Relaxed structures: Na3Cl2Br

In Na3Cl2Br, every Na atom was replaced by Li, K or Ag. Each began in the structure of Na3Cl2Br, and the atoms and the lattice relaxed within its symmetry.

K3Cl2Br (P-6m2), relaxed in PBE (GPAW):
{"group": "P-6m2", "cell": {"a": 4.44, "c": 11.904}, "sites": [["Br", "1a", 0, 0, 0], ["Cl", "2h", "1/3", "2/3", 0.3348], ["K", "1f", "2/3", "1/3", 0.5], ["K", "2i", "2/3", "1/3", 0.1741]]}

Ag3Cl2Br (P-6m2), unstable to distortion according to a learned potential, relaxed in PBE (GPAW):
{"group": "P-6m2", "cell": {"a": 4.013, "c": 10.037}, "sites": [["Ag", "1f", "2/3", "1/3", 0.5], ["Ag", "2i", "2/3", "1/3", 0.1735], ["Br", "1a", 0, 0, 0], ["Cl", "2h", "1/3", "2/3", 0.3309]]}

Ag3Cl2Br (P-6m2), held on the lattice of Na3Cl2Br, relaxed in PBE (GPAW):
{"group": "P-6m2", "cell": {"a": 4.01, "c": 10.642}, "sites": [["Ag", "1f", "2/3", "1/3", 0.5], ["Ag", "2i", "2/3", "1/3", 0.173], ["Br", "1a", 0, 0, 0], ["Cl", "2h", "1/3", "2/3", 0.3329]]}
